Relaxed structures: P63/mmc Mg(0001) on Pm-3m VRh3(111)

3 cells of Mg(0001) on 1 of VRh3(111), with [01-10] along [10-1]; the film is strained by −2.0% and −2.0% in the plane and +1.1% along its normal. The learned potential PET-MAD placed the film on the substrate, for up to three pairs of terminations. DFT then relaxed up to 6 Å on each side of the interface, with the rest of the substrate held and the rest of the film rigid, and the same atoms of each slab alone.

The interface (Mg15Rh18V6), relaxed in r2SCAN+rVV10:
39
Lattice="5.3306 0 0 -2.6653 4.6164 0 0 0 38.4" pbc="T T F"
Rh 0.001 1.569 7.433
Rh -1.319 3.835 7.43
Rh 1.304 3.842 7.431
V 2.668 1.541 7.589
V -0.008 3.082 9.454
Rh 1.324 0.768 9.588
Rh 4 0.769 9.588
Rh 2.662 3.086 9.588
V 0.005 0.003 11.809
Rh 2.666 0.004 11.751
Rh 1.334 2.305 11.752
Rh 3.993 2.308 11.752
V 2.67 1.539 13.835
Rh -0.033 1.538 13.912
Rh 1.346 3.821 13.914
Rh -1.318 3.874 13.917
Rh 3.925 0.687 16.079
Rh 1.294 0.88 16.079
Rh 2.773 3.054 16.077
V -0.002 3.076 16.316
V -2.663 4.612 18.035
Rh 4.13 2.068 18.336
Rh 1.46 2.541 18.322
Rh -0.275 4.61 18.331
Mg 0.84 1.496 20.549
Mg -1.805 3.131 20.555
Mg 0.938 4.605 20.555
Mg 1.774 0.009 23.175
Mg -0.887 1.548 23.175
Mg 1.77 3.083 23.174
Mg 3.548 0.003 25.764
Mg 0.882 1.542 25.764
Mg 3.548 3.081 25.764
Mg 4.437 1.538 28.383
Mg 1.772 3.077 28.383
Mg -0.894 4.616 28.383
Mg 3.549 0.003 31.024
Mg 0.883 1.542 31.024
Mg 3.549 3.081 31.024

The strained slab of P63/mmc Mg(0001) alone (Mg15), relaxed in r2SCAN+rVV10:
15
Lattice="5.3306 0 0 -2.6653 4.6164 0 0 0 24" pbc="T T F"
Mg 0.876 1.531 6.745
Mg 3.54 3.071 6.745
Mg 0.877 4.609 6.744
Mg 4.431 1.532 9.383
Mg 1.766 3.072 9.385
Mg -0.899 4.61 9.384
Mg 0.876 1.53 11.995
Mg 3.541 3.069 11.995
Mg 0.876 4.608 11.995
Mg 4.43 1.527 14.614
Mg 1.765 3.065 14.614
Mg -0.9 4.604 14.614
Mg 0.877 1.531 17.256
Mg 3.542 3.07 17.256
Mg 0.877 4.608 17.256
